Relaxed structures from a DFT study of the reaction Hf(NMe2)4 → Hf(NMe2)3* + NMe2* (dissociative adsorption) on bare MgO(100)

They can include metastable forms and reference structures, such as a clean host or a free molecule. Learned potentials proposed many of the starting structures, and made any amorphous part.

A slab (48 Mg and 48 O atoms), relaxed in r2SCAN+rVV10 with the first 32 atoms held:
96
Lattice="11.8655 0 0 0 11.8655 0 0 0 25" pbc="T T F"
O 1.464 1.476 6
O 4.431 1.476 6
O 7.397 1.476 6
O 10.364 1.476 6
Mg 2.948 2.96 6.04
Mg 5.915 2.96 6.04
Mg 8.881 2.96 6.04
Mg 11.847 2.96 6.04
O 1.464 4.442 6
O 4.431 4.442 6
O 7.397 4.442 6
O 10.364 4.442 6
Mg 2.948 5.926 6.04
Mg 5.915 5.926 6.04
Mg 8.881 5.926 6.04
Mg 11.847 5.926 6.04
O 1.464 7.408 6
O 4.431 7.408 6
O 7.397 7.408 6
O 10.364 7.408 6
Mg 2.948 8.892 6.04
Mg 5.915 8.892 6.04
Mg 8.881 8.892 6.04
Mg 11.847 8.892 6.04
O 1.464 10.375 6
O 4.431 10.375 6
O 7.397 10.375 6
O 10.364 10.375 6
Mg 2.948 11.859 6.04
Mg 5.915 11.859 6.04
Mg 8.881 11.859 6.04
Mg 11.847 11.859 6.04
Mg 1.465 1.476 8.12
Mg 4.431 1.476 8.12
Mg 7.398 1.476 8.121
Mg 10.364 1.476 8.121
O 2.948 2.959 8.121
O 5.914 2.959 8.12
O 8.881 2.959 8.121
O 11.847 2.959 8.121
Mg 1.464 4.442 8.121
Mg 4.431 4.442 8.121
Mg 7.397 4.442 8.12
Mg 10.364 4.443 8.121
O 2.948 5.925 8.121
O 5.914 5.926 8.12
O 8.88 5.925 8.12
O 11.847 5.925 8.12
Mg 1.465 7.409 8.121
Mg 4.431 7.409 8.121
Mg 7.397 7.409 8.12
Mg 10.364 7.409 8.121
O 2.948 8.892 8.12
O 5.914 8.892 8.12
O 8.881 8.892 8.12
O 11.847 8.892 8.12
Mg 1.465 10.375 8.12
Mg 4.431 10.375 8.12
Mg 7.397 10.375 8.121
Mg 10.364 10.375 8.121
O 2.948 11.858 8.12
O 5.914 11.858 8.121
O 8.881 11.858 8.121
O 11.847 11.858 8.12
O 1.465 1.476 10.241
O 4.431 1.476 10.241
O 7.397 1.476 10.241
O 10.364 1.476 10.241
Mg 2.948 2.959 10.201
Mg 5.915 2.959 10.201
Mg 8.881 2.959 10.201
Mg 11.847 2.958 10.201
O 1.465 4.442 10.241
O 4.431 4.442 10.241
O 7.397 4.442 10.241
O 10.364 4.443 10.241
Mg 2.948 5.926 10.201
Mg 5.914 5.926 10.201
Mg 8.88 5.925 10.201
Mg 11.847 5.925 10.201
O 1.464 7.409 10.241
O 4.431 7.409 10.241
O 7.398 7.409 10.241
O 10.364 7.409 10.241
Mg 2.948 8.892 10.201
Mg 5.915 8.893 10.201
Mg 8.881 8.891 10.201
Mg 11.847 8.892 10.201
O 1.465 10.375 10.241
O 4.431 10.375 10.241
O 7.398 10.375 10.241
O 10.364 10.375 10.241
Mg 2.948 11.858 10.201
Mg 5.914 11.859 10.201
Mg 8.881 11.858 10.201
Mg 11.848 11.858 10.201

A slab (8 C, 24 H, 1 Hf, 48 Mg, 4 N and 48 O atoms), relaxed in r2SCAN+rVV10 with the first 32 atoms held:
133
Lattice="11.8655 0 0 0 11.8655 0 0 0 25" pbc="T T F"
O 1.464 1.476 6
O 4.431 1.476 6
O 7.397 1.476 6
O 10.364 1.476 6
Mg 2.948 2.96 6.04
Mg 5.915 2.96 6.04
Mg 8.881 2.96 6.04
Mg 11.847 2.96 6.04
O 1.464 4.442 6
O 4.431 4.442 6
O 7.397 4.442 6
O 10.364 4.442 6
Mg 2.948 5.926 6.04
Mg 5.915 5.926 6.04
Mg 8.881 5.926 6.04
Mg 11.847 5.926 6.04
O 1.464 7.408 6
O 4.431 7.408 6
O 7.397 7.408 6
O 10.364 7.408 6
Mg 2.948 8.892 6.04
Mg 5.915 8.892 6.04
Mg 8.881 8.892 6.04
Mg 11.847 8.892 6.04
O 1.464 10.375 6
O 4.431 10.375 6
O 7.397 10.375 6
O 10.364 10.375 6
Mg 2.948 11.859 6.04
Mg 5.915 11.859 6.04
Mg 8.881 11.859 6.04
Mg 11.847 11.859 6.04
Mg 1.461 1.473 8.114
Mg 4.427 1.471 8.111
Mg 7.408 1.485 8.125
Mg 10.354 1.486 8.133
O 2.946 2.951 8.109
O 5.932 2.977 8.133
O 11.844 2.957 8.121
Mg 1.463 4.44 8.109
Mg 4.44 4.453 8.125
Mg 7.407 4.451 8.096
O 2.946 5.927 8.112
O 11.849 5.922 8.112
Mg 1.469 7.412 8.11
Mg 4.441 7.398 8.133
Mg 10.37 7.414 8.107
O 2.949 8.893 8.116
O 5.912 8.889 8.12
O 8.877 8.893 8.112
O 11.856 8.901 8.103
Mg 1.467 10.378 8.112
Mg 4.428 10.371 8.114
Mg 7.395 10.373 8.109
Mg 10.367 10.379 8.11
O 2.947 11.858 8.118
O 5.907 11.856 8.109
O 8.882 11.857 8.112
O 11.848 11.859 8.116
O 8.862 2.979 8.157
Mg 10.348 4.431 8.151
O 5.934 5.907 8.157
O 8.868 5.913 8.16
Mg 7.386 7.393 8.151
O 10.377 1.45 10.24
O 1.466 1.475 10.237
O 4.424 1.469 10.244
O 7.37 1.461 10.181
Mg 5.879 2.924 10.18
Mg 2.939 2.958 10.181
Mg 11.85 2.954 10.192
O 1.466 4.442 10.237
O 4.416 4.415 10.182
Mg 0.001 5.93 10.181
Mg 2.941 5.923 10.179
O 1.467 7.41 10.233
O 4.405 7.422 10.24
O 10.404 7.449 10.169
Mg 2.946 8.892 10.196
Mg 5.909 8.894 10.192
Mg 8.885 8.911 10.18
Mg 11.856 8.901 10.171
O 1.466 10.376 10.236
O 4.431 10.377 10.237
O 7.397 10.377 10.237
O 10.364 10.377 10.233
Mg 5.913 11.849 10.18
Mg 2.945 11.855 10.198
Mg 8.878 11.851 10.179
Mg 11.847 11.856 10.196
O 10.378 4.439 10.253
Mg 8.97 6.014 10.264
O 7.394 7.422 10.253
Mg 8.9 2.888 10.413
Mg 5.845 5.944 10.414
O 7.408 4.453 10.636
H 11.266 6.769 12.524
H 9.706 8.314 12.52
H 10.931 5.03 12.585
H 7.97 7.962 12.589
H 7.901 0.778 12.707
H 6.601 1.954 12.706
N 8.549 2.807 12.685
H 4.947 3.63 12.711
H 3.749 4.91 12.708
N 5.767 5.593 12.684
N 9.227 6.27 12.661
Hf 7.77 4.811 12.804
C 10.626 5.997 12.98
C 8.942 7.667 12.98
C 7.61 1.768 13.091
H 10.584 3.238 13.077
C 4.744 4.637 13.093
H 6.168 7.633 13.073
H 10.157 1.54 13.198
H 4.478 7.18 13.208
C 9.796 2.558 13.403
C 5.503 6.835 13.405
H 10.824 6.018 14.059
H 8.966 7.866 14.059
H 7.549 1.686 14.185
H 4.664 4.576 14.187
H 9.68 2.668 14.492
H 5.625 6.72 14.493
N 7.705 4.744 14.889
H 6.222 3.241 15.01
H 9.159 6.213 15.292
C 6.842 3.867 15.654
C 8.487 5.535 15.813
H 7.42 3.194 16.308
H 6.162 4.435 16.311
H 9.102 4.901 16.474
H 7.846 6.144 16.473

A slab (8 C, 24 H, 1 Hf, 48 Mg, 4 N and 48 O atoms), relaxed in r2SCAN+rVV10 with the first 32 atoms held:
133
Lattice="11.8655 0 0 0 11.8655 0 0 0 25" pbc="T T F"
O 1.464 1.476 6
O 4.431 1.476 6
O 7.397 1.476 6
O 10.364 1.476 6
Mg 2.948 2.96 6.04
Mg 5.915 2.96 6.04
Mg 8.881 2.96 6.04
Mg 11.847 2.96 6.04
O 1.464 4.442 6
O 4.431 4.442 6
O 7.397 4.442 6
O 10.364 4.442 6
Mg 2.948 5.926 6.04
Mg 5.915 5.926 6.04
Mg 8.881 5.926 6.04
Mg 11.847 5.926 6.04
O 1.464 7.408 6
O 4.431 7.408 6
O 7.397 7.408 6
O 10.364 7.408 6
Mg 2.948 8.892 6.04
Mg 5.915 8.892 6.04
Mg 8.881 8.892 6.04
Mg 11.847 8.892 6.04
O 1.464 10.375 6
O 4.431 10.375 6
O 7.397 10.375 6
O 10.364 10.375 6
Mg 2.948 11.859 6.04
Mg 5.915 11.859 6.04
Mg 8.881 11.859 6.04
Mg 11.847 11.859 6.04
Mg 1.46 1.473 8.115
Mg 4.426 1.472 8.112
Mg 7.405 1.484 8.122
Mg 10.355 1.485 8.131
O 2.946 2.952 8.111
O 5.93 2.979 8.134
O 11.844 2.956 8.121
Mg 1.463 4.44 8.11
Mg 4.44 4.453 8.128
Mg 7.407 4.453 8.094
O 2.947 5.926 8.112
O 11.85 5.921 8.113
Mg 1.468 7.412 8.11
Mg 4.443 7.398 8.133
Mg 10.368 7.413 8.109
O 2.949 8.893 8.116
O 5.912 8.889 8.118
O 8.877 8.894 8.111
O 11.857 8.902 8.102
Mg 1.467 10.377 8.112
Mg 4.428 10.37 8.113
Mg 7.395 10.372 8.107
Mg 10.367 10.378 8.11
O 2.947 11.858 8.118
O 5.906 11.857 8.107
O 8.882 11.858 8.111
O 11.847 11.86 8.117
O 8.862 2.979 8.157
Mg 10.349 4.435 8.151
O 5.934 5.904 8.158
O 8.868 5.911 8.162
Mg 7.389 7.391 8.153
O 1.464 1.475 10.239
O 4.424 1.468 10.243
O 7.371 1.467 10.174
O 10.37 1.454 10.245
Mg 5.878 2.925 10.184
Mg 2.938 2.956 10.182
Mg 11.85 2.957 10.194
O 1.467 4.442 10.238
O 4.414 4.417 10.193
Mg 0.001 5.934 10.183
Mg 2.941 5.924 10.179
O 1.469 7.41 10.233
O 4.409 7.42 10.237
O 7.392 7.422 10.247
O 10.408 7.451 10.166
Mg 2.947 8.892 10.194
Mg 5.911 8.893 10.188
Mg 8.883 8.909 10.179
Mg 11.855 8.901 10.173
O 1.465 10.376 10.236
O 4.431 10.376 10.236
O 7.395 10.378 10.232
O 10.363 10.379 10.231
Mg 5.912 11.848 10.176
Mg 8.876 11.849 10.177
Mg 2.945 11.854 10.198
Mg 11.846 11.855 10.196
O 10.378 4.433 10.251
Mg 8.971 6.014 10.29
Mg 8.896 2.897 10.378
Mg 5.855 5.941 10.414
O 7.415 4.433 10.641
H 9.52 8.315 12.43
H 10.999 5.109 12.529
H 8.239 0.651 12.601
H 6.741 1.573 12.62
N 9.219 6.238 12.603
H 11.231 6.863 12.624
H 3.997 4.429 12.695
N 5.794 5.582 12.701
H 7.836 7.836 12.726
N 8.488 2.752 12.811
H 5.462 3.481 12.807
Hf 7.764 4.753 12.832
H 10.408 1.866 12.886
C 7.742 1.528 13.048
C 10.614 6.025 12.98
H 4.228 6.973 12.973
C 8.872 7.607 12.973
C 5.004 4.434 13.133
H 5.843 7.655 13.092
C 5.247 6.772 13.336
C 9.804 2.604 13.434
H 10.354 3.545 13.434
H 9.042 7.801 14.039
H 7.651 1.305 14.121
H 10.741 5.964 14.07
H 4.925 4.383 14.228
H 5.2 6.682 14.429
H 9.732 2.274 14.479
N 7.719 4.738 14.919
H 7.448 6.835 14.981
H 7.811 2.689 15.383
C 7.557 5.981 15.649
C 7.727 3.655 15.874
H 6.665 5.96 16.296
H 8.419 6.182 16.306
H 6.805 3.642 16.479
H 8.564 3.743 16.587

A slab (8 C, 24 H, 1 Hf, 48 Mg, 4 N and 48 O atoms), relaxed in r2SCAN+rVV10 with the first 32 atoms held:
133
Lattice="11.8655 0 0 0 11.8655 0 0 0 25" pbc="T T F"
O 1.464 1.476 6
O 4.431 1.476 6
O 7.397 1.476 6
O 10.364 1.476 6
Mg 2.948 2.96 6.04
Mg 5.915 2.96 6.04
Mg 8.881 2.96 6.04
Mg 11.847 2.96 6.04
O 1.464 4.442 6
O 4.431 4.442 6
O 7.397 4.442 6
O 10.364 4.442 6
Mg 2.948 5.926 6.04
Mg 5.915 5.926 6.04
Mg 8.881 5.926 6.04
Mg 11.847 5.926 6.04
O 1.464 7.408 6
O 4.431 7.408 6
O 7.397 7.408 6
O 10.364 7.408 6
Mg 2.948 8.892 6.04
Mg 5.915 8.892 6.04
Mg 8.881 8.892 6.04
Mg 11.847 8.892 6.04
O 1.464 10.375 6
O 4.431 10.375 6
O 7.397 10.375 6
O 10.364 10.375 6
Mg 2.948 11.859 6.04
Mg 5.915 11.859 6.04
Mg 8.881 11.859 6.04
Mg 11.847 11.859 6.04
Mg 1.46 1.472 8.113
Mg 4.427 1.471 8.111
Mg 7.409 1.485 8.127
Mg 10.353 1.487 8.133
O 2.946 2.951 8.107
O 5.933 2.976 8.133
O 11.844 2.956 8.119
Mg 1.463 4.44 8.108
Mg 4.44 4.452 8.124
Mg 7.406 4.452 8.096
O 2.946 5.927 8.111
O 11.848 5.921 8.111
Mg 1.468 7.411 8.11
Mg 4.44 7.399 8.132
Mg 10.37 7.414 8.107
O 2.949 8.893 8.116
O 5.912 8.89 8.121
O 8.877 8.894 8.113
O 11.856 8.901 8.103
Mg 1.467 10.377 8.112
Mg 4.428 10.37 8.115
Mg 7.395 10.374 8.11
Mg 10.368 10.379 8.11
O 2.948 11.857 8.118
O 5.907 11.856 8.11
O 8.883 11.857 8.113
O 11.848 11.859 8.116
O 8.861 2.979 8.157
Mg 10.346 4.431 8.15
O 5.933 5.908 8.157
O 8.867 5.914 8.159
Mg 7.387 7.394 8.152
O 1.466 1.475 10.236
O 4.423 1.469 10.243
O 7.372 1.46 10.189
O 10.378 1.452 10.242
Mg 5.879 2.924 10.182
Mg 2.937 2.957 10.176
Mg 11.85 2.954 10.189
O 1.466 4.44 10.233
O 4.418 4.412 10.176
O 10.376 4.439 10.247
Mg 0 5.927 10.177
Mg 2.939 5.92 10.181
O 1.466 7.408 10.232
O 4.404 7.422 10.24
O 10.405 7.448 10.17
Mg 2.945 8.891 10.195
Mg 5.91 8.895 10.196
Mg 8.889 8.912 10.182
Mg 11.857 8.899 10.172
O 1.466 10.375 10.236
O 4.431 10.376 10.238
O 7.398 10.378 10.239
O 10.366 10.377 10.233
Mg 5.912 11.849 10.181
Mg 2.945 11.855 10.197
Mg 8.88 11.852 10.18
Mg 11.848 11.856 10.196
Mg 8.967 6.015 10.267
O 7.394 7.425 10.256
Mg 8.9 2.895 10.42
Mg 5.841 5.946 10.4
O 7.399 4.465 10.634
H 11.287 6.535 12.479
H 8.149 8.101 12.53
H 4.533 3.834 12.645
H 9.913 8.259 12.577
H 7.473 0.999 12.678
N 8.53 2.853 12.679
H 10.761 4.853 12.66
H 3.601 5.327 12.664
N 5.711 5.595 12.703
N 9.204 6.28 12.662
H 6.446 2.412 12.761
Hf 7.722 4.839 12.806
C 10.569 5.872 12.988
H 4.783 7.463 13.04
C 9.059 7.697 12.978
C 7.416 2.01 13.102
H 10.601 2.96 13.082
C 4.515 4.845 13.054
H 6.529 7.474 13.244
H 9.897 1.366 13.295
C 9.708 2.44 13.433
C 5.635 6.873 13.41
H 4.384 4.784 14.143
H 10.789 5.951 14.061
H 9.024 7.881 14.06
H 7.363 1.928 14.196
H 9.6 2.632 14.512
H 5.52 6.74 14.495
N 7.63 4.798 14.892
H 5.933 3.543 14.994
H 9.265 6.058 15.309
C 6.621 4.084 15.645
C 8.509 5.469 15.824
H 7.068 3.347 16.333
H 6.017 4.766 16.268
H 9.032 4.758 16.485
H 7.949 6.154 16.482

A slab (8 C, 24 H, 1 Hf, 48 Mg, 4 N and 48 O atoms), relaxed in r2SCAN+rVV10 with the first 32 atoms held:
133
Lattice="11.8655 0 0 0 11.8655 0 0 0 25" pbc="T T F"
O 1.464 1.476 6
O 4.431 1.476 6
O 7.397 1.476 6
O 10.364 1.476 6
Mg 2.948 2.96 6.04
Mg 5.915 2.96 6.04
Mg 8.881 2.96 6.04
Mg 11.847 2.96 6.04
O 1.464 4.442 6
O 4.431 4.442 6
O 7.397 4.442 6
O 10.364 4.442 6
Mg 2.948 5.926 6.04
Mg 5.915 5.926 6.04
Mg 8.881 5.926 6.04
Mg 11.847 5.926 6.04
O 1.464 7.408 6
O 4.431 7.408 6
O 7.397 7.408 6
O 10.364 7.408 6
Mg 2.948 8.892 6.04
Mg 5.915 8.892 6.04
Mg 8.881 8.892 6.04
Mg 11.847 8.892 6.04
O 1.464 10.375 6
O 4.431 10.375 6
O 7.397 10.375 6
O 10.364 10.375 6
Mg 2.948 11.859 6.04
Mg 5.915 11.859 6.04
Mg 8.881 11.859 6.04
Mg 11.847 11.859 6.04
Mg 1.468 1.473 8.11
Mg 4.441 1.487 8.132
Mg 10.369 1.471 8.107
O 2.946 2.957 8.112
O 11.848 2.963 8.113
Mg 1.462 4.445 8.109
Mg 4.44 4.432 8.125
Mg 7.406 4.434 8.096
O 2.945 5.933 8.109
O 5.932 5.908 8.133
O 11.844 5.928 8.12
Mg 1.46 7.412 8.114
Mg 4.427 7.413 8.111
Mg 7.408 7.4 8.125
Mg 10.353 7.399 8.133
O 2.948 8.892 8.118
O 5.907 8.894 8.109
O 8.883 8.894 8.111
O 11.848 8.891 8.116
Mg 1.467 10.373 8.111
Mg 4.428 10.379 8.114
Mg 7.395 10.377 8.109
Mg 10.367 10.371 8.11
O 11.856 11.849 8.102
O 2.949 11.857 8.116
O 5.912 11.861 8.12
O 8.877 11.857 8.112
Mg 7.386 1.492 8.151
O 5.933 2.978 8.157
O 8.868 2.972 8.16
Mg 10.348 4.454 8.151
O 8.862 5.906 8.156
O 10.404 1.435 10.169
O 1.466 1.475 10.232
O 4.405 1.463 10.241
Mg 0.001 2.954 10.181
Mg 2.94 2.962 10.179
O 1.466 4.443 10.237
O 4.416 4.47 10.181
Mg 2.939 5.927 10.18
Mg 11.85 5.931 10.192
Mg 5.88 5.96 10.18
O 1.466 7.41 10.237
O 4.425 7.415 10.244
O 7.37 7.424 10.18
O 10.377 7.435 10.241
Mg 2.945 8.895 10.197
Mg 5.913 8.901 10.18
Mg 8.878 8.899 10.179
Mg 11.847 8.894 10.196
O 1.466 10.374 10.236
O 4.43 10.373 10.237
O 7.397 10.373 10.236
O 10.364 10.373 10.232
Mg 8.885 11.839 10.181
Mg 11.856 11.849 10.171
Mg 2.945 11.858 10.195
Mg 5.909 11.856 10.192
O 7.393 1.463 10.252
Mg 8.969 2.871 10.266
O 10.377 4.447 10.253
Mg 5.844 2.941 10.413
Mg 8.899 5.996 10.413
O 7.408 4.433 10.635
H 9.714 0.575 12.526
H 11.264 2.119 12.529
H 7.977 0.919 12.568
H 10.927 3.858 12.566
N 9.224 2.617 12.653
N 5.761 3.305 12.695
H 3.736 3.967 12.702
H 4.92 5.259 12.698
N 8.536 6.081 12.695
H 6.587 6.936 12.696
H 7.888 8.111 12.701
Hf 7.766 4.076 12.808
C 8.942 1.22 12.973
C 10.622 2.895 12.973
H 6.2 1.28 13.131
C 4.726 4.254 13.088
H 10.557 5.629 13.131
C 7.593 7.123 13.087
H 4.493 1.691 13.191
H 10.158 7.339 13.187
C 5.501 2.065 13.422
C 9.777 6.334 13.421
H 8.95 1.023 14.053
H 10.818 2.889 14.053
H 4.639 4.324 14.181
H 7.523 7.212 14.18
H 5.577 2.199 14.512
H 9.644 6.262 14.512
N 7.723 4.121 14.893
H 6.233 5.617 14.996
H 9.18 2.657 15.306
C 6.851 4.996 15.648
C 8.504 3.336 15.823
H 6.168 4.429 16.302
H 7.422 5.676 16.303
H 7.862 2.727 16.482
H 9.114 3.974 16.483

A slab (8 C, 24 H, 1 Hf, 48 Mg, 4 N and 48 O atoms), relaxed in r2SCAN+rVV10 with the first 32 atoms held:
133
Lattice="11.8655 0 0 0 11.8655 0 0 0 25" pbc="T T F"
O 1.464 1.476 6
O 4.431 1.476 6
O 7.397 1.476 6
O 10.364 1.476 6
Mg 2.948 2.96 6.04
Mg 5.915 2.96 6.04
Mg 8.881 2.96 6.04
Mg 11.847 2.96 6.04
O 1.464 4.442 6
O 4.431 4.442 6
O 7.397 4.442 6
O 10.364 4.442 6
Mg 2.948 5.926 6.04
Mg 5.915 5.926 6.04
Mg 8.881 5.926 6.04
Mg 11.847 5.926 6.04
O 1.464 7.408 6
O 4.431 7.408 6
O 7.397 7.408 6
O 10.364 7.408 6
Mg 2.948 8.892 6.04
Mg 5.915 8.892 6.04
Mg 8.881 8.892 6.04
Mg 11.847 8.892 6.04
O 1.464 10.375 6
O 4.431 10.375 6
O 7.397 10.375 6
O 10.364 10.375 6
Mg 2.948 11.859 6.04
Mg 5.915 11.859 6.04
Mg 8.881 11.859 6.04
Mg 11.847 11.859 6.04
Mg 1.47 1.474 8.116
Mg 4.437 1.482 8.132
Mg 7.384 1.484 8.141
Mg 10.375 1.466 8.108
O 2.949 2.961 8.119
O 8.86 2.979 8.139
O 11.846 2.956 8.112
Mg 1.465 4.442 8.115
Mg 4.438 4.429 8.139
Mg 7.397 4.443 8.054
Mg 10.358 4.457 8.139
O 2.949 5.929 8.112
O 5.935 5.906 8.14
O 11.846 5.924 8.119
Mg 1.459 7.411 8.117
Mg 4.42 7.418 8.109
Mg 7.411 7.401 8.142
Mg 10.357 7.402 8.134
O 2.945 8.895 8.113
O 5.912 8.89 8.113
O 8.878 8.89 8.121
O 11.85 8.895 8.112
Mg 1.464 10.375 8.112
Mg 4.428 10.381 8.116
Mg 7.397 10.375 8.114
Mg 10.367 10.37 8.116
O 2.944 11.855 8.111
O 5.917 11.859 8.12
O 8.883 11.86 8.112
O 11.849 11.855 8.113
O 5.94 2.984 8.161
O 8.855 5.901 8.162
O 4.402 1.446 10.203
O 1.461 1.475 10.234
O 7.43 1.479 10.231
O 10.382 1.458 10.216
Mg 8.95 2.899 10.177
Mg 2.94 2.959 10.208
Mg 11.862 2.956 10.19
O 1.464 4.443 10.235
O 10.363 4.412 10.218
O 4.43 4.473 10.218
Mg 2.933 5.93 10.19
Mg 11.855 5.926 10.208
Mg 5.846 5.985 10.18
O 1.468 7.41 10.234
O 4.414 7.426 10.219
O 7.365 7.407 10.232
O 10.392 7.439 10.206
Mg 2.942 8.897 10.195
Mg 5.909 8.909 10.186
Mg 8.883 8.899 10.209
Mg 11.85 8.895 10.194
O 1.464 10.375 10.234
O 4.43 10.372 10.235
O 7.397 10.376 10.235
O 10.364 10.379 10.235
Mg 8.886 11.842 10.184
Mg 2.944 11.856 10.193
Mg 5.912 11.852 10.208
Mg 11.853 11.854 10.194
Mg 5.837 2.886 10.429
Mg 8.958 5.996 10.434
O 7.397 4.44 10.718
H 9.101 1.6 12.507
H 5.678 7.227 12.538
H 3.691 2.506 12.603
N 5.787 2.86 12.648
H 11.105 6.372 12.603
H 5.261 0.805 12.737
H 7.004 1.134 12.737
N 9.012 6.002 12.652
H 4.17 4.214 12.797
Hf 7.405 4.425 12.78
H 10.639 4.659 12.796
H 7.781 7.718 12.751
H 9.522 8.06 12.762
C 6.045 1.498 13.099
C 4.431 3.191 13.066
C 10.371 5.68 13.067
C 8.742 7.358 13.115
C 9.334 1.949 13.516
C 5.462 6.873 13.55
H 10.43 2.063 13.57
H 4.369 6.739 13.615
N 8.659 3.185 13.814
N 6.162 5.651 13.843
H 9.058 1.144 14.216
H 6.044 1.415 14.199
H 4.292 3.072 14.152
H 10.512 5.798 14.152
H 8.737 7.432 14.215
H 5.73 7.684 14.246
C 8.992 3.645 15.149
C 5.856 5.187 15.182
H 10.08 3.707 15.292
H 8.592 4.648 15.335
H 4.771 5.116 15.345
H 6.267 4.187 15.359
H 8.592 2.976 15.927
H 6.264 5.858 15.955
